Relaxed structures from a DFT study of an adlayer of WCp on W(110)

They can include metastable forms and reference structures, such as a clean host or a free molecule. Learned potentials proposed many of the starting structures, and made any amorphous part.

A slab (C20H20W104), relaxed in rev-vdW-DF2 with the first 50 atoms held:
144
Lattice="13.7347 0 0 -4.5782 12.9492 0 0 0 27.5" pbc="T T F"
W 0 0 6
W 2.747 0 6
W 5.494 0 6
W 8.241 0 6
W 10.988 0 6
W -0.916 2.59 6
W 1.831 2.59 6
W 4.578 2.59 6
W 7.325 2.59 6
W 10.072 2.59 6
W -1.831 5.18 6
W 0.916 5.18 6
W 3.663 5.18 6
W 6.41 5.18 6
W 9.156 5.18 6
W -2.747 7.769 6
W 0 7.769 6
W 2.747 7.769 6
W 5.494 7.769 6
W 8.241 7.769 6
W -3.663 10.359 6
W -0.916 10.359 6
W 1.831 10.359 6
W 4.578 10.359 6
W 7.325 10.359 6
W 0.916 1.295 8.243
W 3.663 1.295 8.243
W 6.41 1.295 8.243
W 9.157 1.295 8.243
W 11.903 1.295 8.243
W 0 3.885 8.243
W 2.747 3.885 8.243
W 5.494 3.885 8.243
W 8.241 3.885 8.243
W 10.988 3.885 8.243
W -0.916 6.475 8.243
W 1.831 6.475 8.243
W 4.578 6.475 8.243
W 7.325 6.475 8.243
W 10.072 6.475 8.243
W -1.831 9.064 8.243
W 0.916 9.064 8.243
W 3.663 9.064 8.243
W 6.409 9.064 8.243
W 9.157 9.064 8.243
W -2.747 11.654 8.243
W 0 11.654 8.243
W 2.747 11.654 8.243
W 5.494 11.654 8.243
W 8.241 11.654 8.243
W 5.488 0.006 10.489
W 13.719 0.006 10.493
W 1.825 2.599 10.479
W 4.579 2.591 10.48
W 7.314 2.577 10.462
W 10.055 2.561 10.487
W 12.799 2.594 10.499
W 0.901 5.186 10.487
W 3.644 5.191 10.489
W 6.414 5.172 10.477
W 9.155 5.167 10.492
W 11.883 5.16 10.478
W -2.734 7.774 10.474
W 0.019 7.774 10.484
W 2.753 7.778 10.507
W 5.488 7.775 10.5
W 8.243 7.772 10.493
W -3.661 10.358 10.492
W -0.901 10.373 10.473
W 1.859 10.374 10.476
W 4.585 10.369 10.487
W 7.333 10.357 10.493
W -1.83 12.948 10.479
W 3.66 12.943 10.492
W 6.407 12.937 10.485
W 0.959 1.266 12.606
W 6.41 1.301 12.644
W 9.145 1.276 12.639
W 2.755 3.867 12.617
W 5.48 3.873 12.627
W 4.617 6.418 12.638
W 6.455 9.078 12.623
W 2.739 11.652 12.64
W 3.663 1.303 12.665
W 0.009 3.884 12.713
W 8.233 3.869 12.698
W 10.922 3.86 12.737
W -0.904 6.453 12.655
W 7.339 6.483 12.732
W 10.068 6.54 12.686
W -1.833 9.104 12.716
W 0.881 9.109 12.684
W 9.174 9.09 12.726
W -2.74 11.661 12.653
W -0.014 11.679 12.653
W 5.506 11.661 12.651
W 8.269 11.667 12.661
W 11.906 1.344 12.771
W 1.823 6.501 12.805
W 3.643 9.088 12.774
C 3.454 7.171 14.488
H 12.384 1.437 14.646
H 0.71 3.174 14.595
C 12.196 2.648 14.75
H 4.328 6.457 14.691
W 0.009 7.696 14.671
W 11.852 5.146 14.802
W 9.005 5.417 14.762
W -2.621 7.724 14.936
C -0.312 3.458 15.002
C 3.665 8.553 15.008
C 2.161 6.665 15.133
H 6.239 3.879 15.185
H 4.663 8.982 15.158
H 2.168 5.634 15.504
H 6.282 6.576 15.582
H -2.926 10.714 15.561
C 6.99 4.445 15.735
C 11.322 3.05 15.852
C 2.612 8.859 15.891
H 10.321 2.656 15.978
C 7.006 5.853 15.951
C 1.735 7.752 16.058
C -2.722 9.789 16.094
H -0.482 9.761 16.144
C -0.416 4.149 16.271
C 8.082 3.874 16.439
C -1.423 9.243 16.358
H 8.315 2.813 16.456
H 2.543 9.788 16.459
H 8.966 9.091 16.642
C 10.041 8.929 16.674
C 12.028 3.865 16.788
H 0.388 4.674 16.781
C 8.104 6.144 16.813
H 1.272 7.559 17.034
C 8.772 4.919 17.115
C -1.605 8.041 17.12
H 8.321 7.123 17.219
C 10.734 7.836 17.283
H -0.83 7.418 17.558
H 11.645 4.214 17.744
H 9.624 4.798 17.774
H 10.3 7.007 17.828

A slab (C25H25W105), relaxed in rev-vdW-DF2 with the first 50 atoms held:
155
Lattice="13.7347 0 0 -4.5782 12.9492 0 0 0 27.5" pbc="T T F"
W 0 0 6
W 2.747 0 6
W 5.494 0 6
W 8.241 0 6
W 10.988 0 6
W -0.916 2.59 6
W 1.831 2.59 6
W 4.578 2.59 6
W 7.325 2.59 6
W 10.072 2.59 6
W -1.831 5.18 6
W 0.916 5.18 6
W 3.663 5.18 6
W 6.41 5.18 6
W 9.156 5.18 6
W -2.747 7.769 6
W 0 7.769 6
W 2.747 7.769 6
W 5.494 7.769 6
W 8.241 7.769 6
W -3.663 10.359 6
W -0.916 10.359 6
W 1.831 10.359 6
W 4.578 10.359 6
W 7.325 10.359 6
W 0.916 1.295 8.243
W 3.663 1.295 8.243
W 6.41 1.295 8.243
W 9.157 1.295 8.243
W 11.903 1.295 8.243
W 0 3.885 8.243
W 2.747 3.885 8.243
W 5.494 3.885 8.243
W 8.241 3.885 8.243
W 10.988 3.885 8.243
W -0.916 6.475 8.243
W 1.831 6.475 8.243
W 4.578 6.475 8.243
W 7.325 6.475 8.243
W 10.072 6.475 8.243
W -1.831 9.064 8.243
W 0.916 9.064 8.243
W 3.663 9.064 8.243
W 6.409 9.064 8.243
W 9.157 9.064 8.243
W -2.747 11.654 8.243
W 0 11.654 8.243
W 2.747 11.654 8.243
W 5.494 11.654 8.243
W 8.241 11.654 8.243
W 7.321 2.594 10.442
W 5.486 0.009 10.483
W 8.239 0.005 10.491
W 10.994 0.003 10.491
W 1.833 2.592 10.483
W 4.575 2.605 10.479
W 10.05 2.574 10.479
W 12.811 2.588 10.495
W 0.894 5.174 10.489
W 3.636 5.203 10.495
W 6.407 5.183 10.488
W 9.151 5.165 10.49
W 11.88 5.163 10.464
W -2.734 7.769 10.477
W 0.021 7.773 10.502
W 2.734 7.779 10.512
W 5.482 7.778 10.494
W 8.242 7.766 10.498
W -0.891 10.35 10.46
W -3.658 10.355 10.493
W 1.856 10.366 10.496
W 4.586 10.383 10.463
W 7.33 10.353 10.483
W -4.579 12.948 10.481
W -1.833 12.943 10.484
W 0.899 1.295 12.634
W 9.185 1.269 12.646
W 6.443 1.358 12.65
W 2.724 3.878 12.635
W 5.439 3.917 12.622
W 6.44 9.075 12.629
W 5.486 11.649 12.635
W -2.772 11.676 12.637
W 11.904 1.267 12.657
W 10.946 3.832 12.725
W -0.01 3.852 12.69
W 8.238 3.879 12.687
W -0.944 6.403 12.654
W 4.6 6.468 12.66
W 7.337 6.479 12.718
W 10.07 6.514 12.702
W -1.823 9.096 12.695
W 3.687 9.135 12.714
W 9.167 9.081 12.718
W -0.031 11.646 12.669
W 8.244 11.644 12.652
W 2.699 11.723 12.73
W 3.672 1.295 12.772
W 1.81 6.462 12.831
W 0.885 9.093 12.791
C 3.308 7.322 14.438
W 5.312 0.171 14.595
W -0.109 7.627 14.718
W 11.903 5.026 14.838
W 9.194 5.339 14.797
H 4.274 6.845 14.783
C 3.197 8.815 14.752
W -2.732 7.777 14.888
H 6.699 3.52 15.086
H 0.876 3.553 15.179
C 2.106 6.671 15.154
H 6.315 6.21 15.343
C 1.793 8.963 15.287
H 12.424 1.974 15.358
H -3.057 10.798 15.396
H 2.252 5.659 15.544
H 3.965 9.187 15.454
C -0.034 3.778 15.747
C 7.285 4.212 15.691
C 7.089 5.62 15.834
H 1.564 9.928 15.751
C 12.553 2.934 15.852
C -2.845 9.887 15.949
C 1.506 7.708 16.03
H -0.608 9.856 15.982
H 2.881 1.384 16.078
C -1.545 9.357 16.236
C 3.87 1.001 16.317
H 5.134 2.838 16.264
C 5.062 1.769 16.433
C 8.371 3.839 16.525
H 8.844 9.199 16.518
H 8.768 2.83 16.601
C -0.232 4.893 16.62
C 9.92 9.044 16.556
C -0.384 12.596 16.632
H -1.097 11.782 16.689
C 6.122 0.896 16.802
C 11.645 3.541 16.754
H 0.487 5.672 16.838
C 8.056 6.106 16.756
H 7.164 1.174 16.932
C 1.014 12.533 16.926
C -1.719 8.181 17.037
H 10.703 3.114 17.066
H 8.124 7.132 17.1
H 1.481 7.641 17.126
C -1.507 4.75 17.23
C 8.848 5.002 17.187
C 10.613 7.975 17.202
H 1.575 11.646 17.212
H -0.929 7.61 17.518
H 10.17 7.181 17.789
H 9.652 5.034 17.914
H 11.797 5.43 17.958

A slab (C25H25W105), relaxed in rev-vdW-DF2 with the first 50 atoms held:
155
Lattice="13.7347 0 0 -4.5782 12.9492 0 0 0 27.5" pbc="T T F"
W 0 0 6
W 2.747 0 6
W 5.494 0 6
W 8.241 0 6
W 10.988 0 6
W -0.916 2.59 6
W 1.831 2.59 6
W 4.578 2.59 6
W 7.325 2.59 6
W 10.072 2.59 6
W -1.831 5.18 6
W 0.916 5.18 6
W 3.663 5.18 6
W 6.41 5.18 6
W 9.156 5.18 6
W -2.747 7.769 6
W 0 7.769 6
W 2.747 7.769 6
W 5.494 7.769 6
W 8.241 7.769 6
W -3.663 10.359 6
W -0.916 10.359 6
W 1.831 10.359 6
W 4.578 10.359 6
W 7.325 10.359 6
W 0.916 1.295 8.243
W 3.663 1.295 8.243
W 6.41 1.295 8.243
W 9.157 1.295 8.243
W 11.903 1.295 8.243
W 0 3.885 8.243
W 2.747 3.885 8.243
W 5.494 3.885 8.243
W 8.241 3.885 8.243
W 10.988 3.885 8.243
W -0.916 6.475 8.243
W 1.831 6.475 8.243
W 4.578 6.475 8.243
W 7.325 6.475 8.243
W 10.072 6.475 8.243
W -1.831 9.064 8.243
W 0.916 9.064 8.243
W 3.663 9.064 8.243
W 6.409 9.064 8.243
W 9.157 9.064 8.243
W -2.747 11.654 8.243
W 0 11.654 8.243
W 2.747 11.654 8.243
W 5.494 11.654 8.243
W 8.241 11.654 8.243
W -0.925 10.361 10.443
W 5.487 0.003 10.495
W 10.981 0.006 10.499
W 13.731 0.005 10.477
W 1.828 2.592 10.487
W 4.585 2.584 10.494
W 7.338 2.588 10.454
W 10.065 2.589 10.454
W 12.802 2.598 10.501
W -1.819 5.178 10.5
W 0.904 5.19 10.499
W 3.661 5.177 10.477
W 6.409 5.171 10.491
W 9.156 5.168 10.483
W -2.73 7.777 10.482
W 0.007 7.783 10.475
W 2.752 7.767 10.489
W 5.503 7.768 10.489
W 8.245 7.768 10.497
W -3.657 10.366 10.491
W 1.816 10.351 10.475
W 4.578 10.36 10.5
W 7.324 10.357 10.488
W -1.827 12.946 10.494
W 3.661 12.942 10.493
W 0.906 1.286 12.604
W 11.91 1.272 12.647
W 2.753 3.909 12.608
W 5.48 3.921 12.63
W 1.858 6.484 12.649
W 4.597 6.479 12.649
W 0.932 9.042 12.625
W 8.22 11.641 12.633
W -2.781 11.66 12.628
W 9.167 1.306 12.695
W 6.459 1.358 12.694
W 8.243 3.897 12.692
W 10.952 3.854 12.727
W -0.898 6.521 12.74
W 7.331 6.466 12.741
W 10.075 6.487 12.661
W 3.689 9.028 12.661
W -1.822 9.071 12.688
W 6.415 9.061 12.65
W 9.164 9.076 12.738
W -0.027 11.61 12.671
W 2.694 11.576 12.718
W 5.465 11.653 12.744
W 3.686 1.289 12.775
W -0.009 3.899 12.769
H 0.836 3.366 14.615
W 5.499 0.085 14.69
W 3.626 12.802 14.71
H 2.874 1.827 14.773
W -1.829 5.191 14.793
W 9.143 5.4 14.805
W 10.813 7.731 14.804
H 6.265 11.273 15.248
H 7.331 2.958 15.305
C 0.056 3.887 15.263
H -1.141 10.198 15.318
C 3.636 1.28 15.392
H 9.897 10.558 15.536
H 12.338 2.228 15.641
H 6.179 5.424 15.565
H 1.055 5.849 15.704
H -1.935 12.248 15.724
C 5.431 11.727 15.796
H 5.116 2.903 15.854
C -1.022 3.208 15.924
C 7.726 3.814 15.851
C -1.841 9.566 15.859
C 4.764 1.893 16.037
C 0.282 5.126 15.954
C 7.121 5.102 16.004
C -3.253 9.76 15.989
H 3.978 10.027 15.972
C -1.13 12.932 15.97
H 10.74 0.861 16.177
C 4.24 11.054 16.213
C 9.975 0.105 16.322
C 8.942 3.819 16.596
C -1.491 8.413 16.618
H 9.64 2.99 16.651
H -0.485 8.013 16.706
C 7.961 5.886 16.844
C 9.973 8.73 16.828
C -0.08 12.719 16.897
C 8.755 0.256 17.037
C 5.299 0.953 16.956
C 12.236 4.052 16.952
C -0.693 5.232 16.972
C 3.467 11.968 16.98
H 8.934 8.617 17.121
C 9.078 5.092 17.216
H 7.761 6.907 17.154
C -2.675 7.905 17.221
H 8.42 1.162 17.537
H 2.519 11.748 17.459
H 0.078 11.807 17.471
H 6.154 1.117 17.604
H 11.431 3.825 17.643
H -0.785 6.046 17.683
H 9.888 5.401 17.865
H 10.996 7.046 17.877

A slab (C25H25W105), relaxed in rev-vdW-DF2 with the first 50 atoms held:
155
Lattice="13.7347 0 0 -4.5782 12.9492 0 0 0 27.5" pbc="T T F"
W 0 0 6
W 2.747 0 6
W 5.494 0 6
W 8.241 0 6
W 10.988 0 6
W -0.916 2.59 6
W 1.831 2.59 6
W 4.578 2.59 6
W 7.325 2.59 6
W 10.072 2.59 6
W -1.831 5.18 6
W 0.916 5.18 6
W 3.663 5.18 6
W 6.41 5.18 6
W 9.156 5.18 6
W -2.747 7.769 6
W 0 7.769 6
W 2.747 7.769 6
W 5.494 7.769 6
W 8.241 7.769 6
W -3.663 10.359 6
W -0.916 10.359 6
W 1.831 10.359 6
W 4.578 10.359 6
W 7.325 10.359 6
W 0.916 1.295 8.243
W 3.663 1.295 8.243
W 6.41 1.295 8.243
W 9.157 1.295 8.243
W 11.903 1.295 8.243
W 0 3.885 8.243
W 2.747 3.885 8.243
W 5.494 3.885 8.243
W 8.241 3.885 8.243
W 10.988 3.885 8.243
W -0.916 6.475 8.243
W 1.831 6.475 8.243
W 4.578 6.475 8.243
W 7.325 6.475 8.243
W 10.072 6.475 8.243
W -1.831 9.064 8.243
W 0.916 9.064 8.243
W 3.663 9.064 8.243
W 6.409 9.064 8.243
W 9.157 9.064 8.243
W -2.747 11.654 8.243
W 0 11.654 8.243
W 2.747 11.654 8.243
W 5.494 11.654 8.243
W 8.241 11.654 8.243
W -0.925 10.36 10.443
W 5.487 0.003 10.495
W 10.981 0.006 10.499
W 13.731 0.006 10.477
W 1.828 2.592 10.487
W 4.585 2.584 10.494
W 7.337 2.588 10.454
W 10.064 2.588 10.453
W 12.802 2.598 10.501
W -1.819 5.178 10.499
W 0.904 5.19 10.499
W 3.661 5.177 10.477
W 6.408 5.171 10.491
W 9.155 5.168 10.483
W -2.73 7.777 10.482
W 0.007 7.782 10.476
W 2.751 7.767 10.489
W 5.503 7.768 10.489
W 8.244 7.768 10.497
W -3.657 10.366 10.491
W 1.816 10.351 10.476
W 4.578 10.359 10.5
W 7.324 10.357 10.488
W -1.827 12.946 10.494
W 3.66 12.942 10.492
W 0.905 1.286 12.603
W 11.909 1.272 12.647
W 2.753 3.909 12.609
W 5.479 3.921 12.63
W 1.858 6.484 12.65
W 4.596 6.479 12.649
W 0.932 9.042 12.625
W 8.22 11.641 12.634
W -2.781 11.658 12.627
W 9.165 1.305 12.696
W 6.458 1.357 12.694
W 8.241 3.897 12.691
W 10.95 3.853 12.726
W -0.899 6.519 12.742
W 7.33 6.467 12.74
W 10.074 6.486 12.66
W 3.69 9.029 12.662
W -1.822 9.07 12.688
W 6.415 9.063 12.651
W 9.165 9.076 12.739
W -0.027 11.609 12.671
W 2.694 11.575 12.718
W 5.465 11.654 12.742
W 3.686 1.288 12.777
W -0.009 3.9 12.769
H 0.841 3.382 14.621
W 5.498 0.082 14.69
W 3.627 12.8 14.711
H 2.867 1.818 14.762
W 11.898 5.184 14.792
W 9.137 5.405 14.803
W 10.813 7.731 14.804
H 7.274 3 15.294
C 0.049 3.884 15.268
H -1.094 10.162 15.334
H 6.29 11.333 15.285
C 3.627 1.266 15.381
H 9.95 10.583 15.521
H 12.344 2.206 15.606
H 6.178 5.49 15.569
H 1.023 5.85 15.747
H -1.942 12.229 15.69
C 7.688 3.844 15.845
C 5.441 11.765 15.825
H 5.095 2.891 15.873
C -1.031 3.186 15.906
C -1.815 9.546 15.868
C -1.142 12.913 15.949
C 4.746 1.878 16.043
C 0.255 5.116 15.979
C 7.114 5.145 16.004
C -3.222 9.774 15.982
H 4.025 10.032 15.984
H 10.695 0.917 16.213
C 4.261 11.065 16.226
C 9.946 0.143 16.348
H 9.583 2.972 16.634
C 8.903 3.816 16.587
C -1.502 8.385 16.632
H -0.507 7.962 16.737
C 7.974 5.905 16.847
C 9.969 8.757 16.815
C 12.207 4.011 16.938
C -0.102 12.698 16.887
C 8.713 0.265 17.046
C 5.273 0.933 16.962
C -0.734 5.199 16.986
C 3.454 11.962 16.98
H 8.923 8.67 17.092
C 9.071 5.081 17.213
H 7.798 6.927 17.165
C -2.705 7.906 17.221
H 2.505 11.72 17.445
H 8.351 1.164 17.541
H 0.052 11.782 17.456
H 6.119 1.094 17.622
H 11.395 3.766 17.616
H -0.845 6.001 17.708
H 9.89 5.366 17.863
H 10.936 7.05 17.877

A slab (C25H25W105), relaxed in rev-vdW-DF2 with the first 50 atoms held:
155
Lattice="13.7347 0 0 -4.5782 12.9492 0 0 0 27.5" pbc="T T F"
W 0 0 6
W 2.747 0 6
W 5.494 0 6
W 8.241 0 6
W 10.988 0 6
W -0.916 2.59 6
W 1.831 2.59 6
W 4.578 2.59 6
W 7.325 2.59 6
W 10.072 2.59 6
W -1.831 5.18 6
W 0.916 5.18 6
W 3.663 5.18 6
W 6.41 5.18 6
W 9.156 5.18 6
W -2.747 7.769 6
W 0 7.769 6
W 2.747 7.769 6
W 5.494 7.769 6
W 8.241 7.769 6
W -3.663 10.359 6
W -0.916 10.359 6
W 1.831 10.359 6
W 4.578 10.359 6
W 7.325 10.359 6
W 0.916 1.295 8.243
W 3.663 1.295 8.243
W 6.41 1.295 8.243
W 9.157 1.295 8.243
W 11.903 1.295 8.243
W 0 3.885 8.243
W 2.747 3.885 8.243
W 5.494 3.885 8.243
W 8.241 3.885 8.243
W 10.988 3.885 8.243
W -0.916 6.475 8.243
W 1.831 6.475 8.243
W 4.578 6.475 8.243
W 7.325 6.475 8.243
W 10.072 6.475 8.243
W -1.831 9.064 8.243
W 0.916 9.064 8.243
W 3.663 9.064 8.243
W 6.409 9.064 8.243
W 9.157 9.064 8.243
W -2.747 11.654 8.243
W 0 11.654 8.243
W 2.747 11.654 8.243
W 5.494 11.654 8.243
W 8.241 11.654 8.243
W 5.491 0.007 10.491
W 8.24 0.009 10.486
W 13.728 0.002 10.488
W 1.833 2.591 10.48
W 4.583 2.589 10.491
W 7.338 2.604 10.47
W 10.08 2.572 10.454
W 12.809 2.592 10.495
W 0.89 5.179 10.493
W 3.637 5.192 10.503
W 6.397 5.188 10.485
W 9.148 5.172 10.48
W 11.873 5.154 10.47
W 0.019 7.78 10.495
W 2.742 7.778 10.508
W 5.486 7.771 10.494
W 8.238 7.77 10.494
W 10.98 7.771 10.488
W -0.896 10.344 10.464
W -3.651 10.358 10.493
W 1.834 10.361 10.475
W 4.599 10.383 10.47
W 7.334 10.36 10.486
W -1.818 12.936 10.489
W 6.409 12.945 10.485
W 0.97 1.258 12.592
W 2.749 3.857 12.621
W 8.201 3.907 12.623
W -0.955 6.465 12.589
W 3.707 9.117 12.631
W 6.449 9.065 12.631
W -2.752 11.646 12.644
W 8.249 11.638 12.644
W 9.157 1.317 12.68
W 11.942 1.315 12.721
W 6.457 1.372 12.716
W -0.003 3.865 12.747
W 5.46 3.92 12.654
W 10.917 3.85 12.679
W 4.563 6.426 12.699
W 7.274 6.49 12.666
W 10.002 6.461 12.729
W -1.816 9.1 12.722
W 9.171 9.055 12.71
W 0.008 11.64 12.698
W 2.726 11.649 12.699
W 5.485 11.676 12.704
W 3.709 1.281 12.77
W 1.801 6.434 12.822
W 0.95 9.096 12.785
C 3.169 7.148 14.492
H 12.26 1.45 14.626
C 12.092 2.674 14.576
C 2.875 8.63 14.553
W 5.542 0.117 14.716
W -1.82 5.313 14.716
W -0.144 7.571 14.709
H 3.798 9.297 14.694
W 3.673 12.879 14.728
H 0.599 3.104 14.84
W 10.966 7.744 14.85
H 2.813 1.624 14.859
H 4.185 6.835 14.874
C -0.441 3.423 15.08
C 2.007 6.538 15.258
H 9.975 2.929 15.359
C 11.015 3.238 15.433
H 6.222 11.21 15.382
C 3.61 1.167 15.489
C 1.78 8.852 15.495
H 2.077 5.51 15.617
H -3.657 10.516 15.844
H -1.739 12.03 15.817
H 4.983 2.903 15.867
H 8.201 8.585 15.883
H 1.564 9.842 15.9
C 5.452 11.785 15.902
H 10.938 0.874 16.027
C 4.703 1.876 16.087
C 1.449 7.597 16.13
C -1.015 12.802 16.061
C 10.114 0.212 16.258
C -0.748 4.097 16.329
C 9.211 8.499 16.277
C 10.208 9.52 16.258
H 3.897 10.241 16.398
C 4.234 11.272 16.439
C 11.582 3.957 16.54
C 9.774 7.346 16.897
C -2.346 8.996 16.865
C 8.938 0.555 16.978
C 5.35 0.992 16.988
H -0.02 4.502 17.028
H -1.42 9.542 17.036
C 0.078 12.692 16.961
H 9.265 6.398 17.053
C 3.562 12.33 17.109
H 1.155 7.465 17.175
C -2.621 7.653 17.27
H 8.697 1.543 17.367
H 11.02 4.326 17.398
H 0.337 11.806 17.538
H 6.213 1.238 17.598
H 2.639 12.231 17.666
H -1.934 6.993 17.794

A slab (C30H30W106), relaxed in rev-vdW-DF2 with the first 50 atoms held:
166
Lattice="13.7347 0 0 -4.5782 12.9492 0 0 0 27.5" pbc="T T F"
W 0 0 6
W 2.747 0 6
W 5.494 0 6
W 8.241 0 6
W 10.988 0 6
W -0.916 2.59 6
W 1.831 2.59 6
W 4.578 2.59 6
W 7.325 2.59 6
W 10.072 2.59 6
W -1.831 5.18 6
W 0.916 5.18 6
W 3.663 5.18 6
W 6.41 5.18 6
W 9.156 5.18 6
W -2.747 7.769 6
W 0 7.769 6
W 2.747 7.769 6
W 5.494 7.769 6
W 8.241 7.769 6
W -3.663 10.359 6
W -0.916 10.359 6
W 1.831 10.359 6
W 4.578 10.359 6
W 7.325 10.359 6
W 0.916 1.295 8.243
W 3.663 1.295 8.243
W 6.41 1.295 8.243
W 9.157 1.295 8.243
W 11.903 1.295 8.243
W 0 3.885 8.243
W 2.747 3.885 8.243
W 5.494 3.885 8.243
W 8.241 3.885 8.243
W 10.988 3.885 8.243
W -0.916 6.475 8.243
W 1.831 6.475 8.243
W 4.578 6.475 8.243
W 7.325 6.475 8.243
W 10.072 6.475 8.243
W -1.831 9.064 8.243
W 0.916 9.064 8.243
W 3.663 9.064 8.243
W 6.409 9.064 8.243
W 9.157 9.064 8.243
W -2.747 11.654 8.243
W 0 11.654 8.243
W 2.747 11.654 8.243
W 5.494 11.654 8.243
W 8.241 11.654 8.243
W 0.002 0.001 10.479
W 5.483 0.006 10.492
W 8.236 0.007 10.486
W 10.986 0.011 10.501
W 1.835 2.589 10.479
W 4.581 2.592 10.491
W 7.333 2.59 10.455
W 10.057 2.59 10.459
W 12.804 2.589 10.495
W 0.888 5.176 10.492
W 3.637 5.2 10.499
W 6.404 5.179 10.49
W 9.148 5.169 10.489
W 11.88 5.165 10.464
W -2.736 7.769 10.476
W 0.019 7.771 10.512
W 2.734 7.778 10.509
W 5.493 7.767 10.487
W 8.242 7.769 10.499
W -0.897 10.342 10.467
W -3.652 10.358 10.492
W 1.827 10.356 10.477
W 4.6 10.386 10.457
W 7.332 10.358 10.485
W -1.82 12.938 10.497
W 0.907 1.282 12.609
W 2.725 3.876 12.62
W 5.452 3.925 12.622
W 3.728 9.127 12.593
W 6.459 9.073 12.631
W 8.233 11.648 12.641
W -2.762 11.656 12.632
W 9.16 1.307 12.704
W 11.91 1.267 12.652
W 6.452 1.37 12.695
W -0.012 3.848 12.691
W 10.938 3.833 12.721
W 8.236 3.902 12.695
W -0.968 6.405 12.654
W 4.577 6.446 12.681
W 7.328 6.482 12.724
W 10.062 6.513 12.696
W -1.826 9.098 12.703
W 9.182 9.085 12.723
W -0.003 11.64 12.698
W 2.712 11.646 12.686
W 5.478 11.673 12.72
W 3.69 1.289 12.784
W 1.786 6.42 12.838
W 0.92 9.086 12.815
C 3.181 7.23 14.445
C 2.835 8.701 14.464
W 5.512 0.13 14.708
H 3.703 9.413 14.654
W 3.656 12.819 14.728
H 2.833 1.768 14.798
W 11.91 5.031 14.846
W 9.182 5.372 14.811
W -0.228 7.585 14.756
H 4.193 6.948 14.851
W 10.915 7.785 14.907
H 6.803 3.417 15.081
H 0.868 3.559 15.161
C 2.029 6.611 15.216
C 1.662 8.915 15.327
C 3.598 1.237 15.424
H 12.426 1.989 15.372
H 6.262 6.083 15.403
H -3.444 10.745 15.419
H 6.415 11.629 15.457
H 2.165 5.601 15.607
C -0.033 3.79 15.742
C 7.344 4.136 15.697
H -1.898 12.165 15.677
H 1.497 9.905 15.759
C 12.554 2.948 15.87
C 7.069 5.526 15.878
H 5 2.902 15.965
C -3.111 9.877 15.982
H -0.877 10.055 15.952
C 5.522 11.992 15.968
C -1.128 12.868 15.964
C 4.689 1.872 16.106
C 1.428 7.669 16.067
H 10.546 1.212 16.248
C -1.76 9.487 16.244
H 4.307 10.13 16.245
C 9.874 0.379 16.41
C 4.406 11.204 16.375
H 8.929 2.835 16.512
C 8.463 3.81 16.505
C -0.213 4.906 16.619
C 9.755 8.94 16.606
H 8.669 8.991 16.58
C 11.668 3.56 16.791
C 8.016 6.044 16.805
H 0.516 5.666 16.856
C -0.092 12.672 16.912
C 5.239 0.93 17.014
C -1.801 8.285 17.024
C 8.615 0.408 17.08
H 10.731 3.147 17.137
C 3.489 12.047 17.059
C -1.476 4.767 17.25
C 8.876 4.979 17.197
H 8.03 7.059 17.182
H 1.378 7.623 17.161
C 10.56 7.943 17.23
H 8.157 1.275 17.544
H -0.952 7.789 17.489
H 2.553 11.734 17.51
H 0.082 11.762 17.483
H 6.069 1.108 17.69
H 10.206 7.108 17.82
H 9.688 5.041 17.913
H -1.892 5.451 17.984
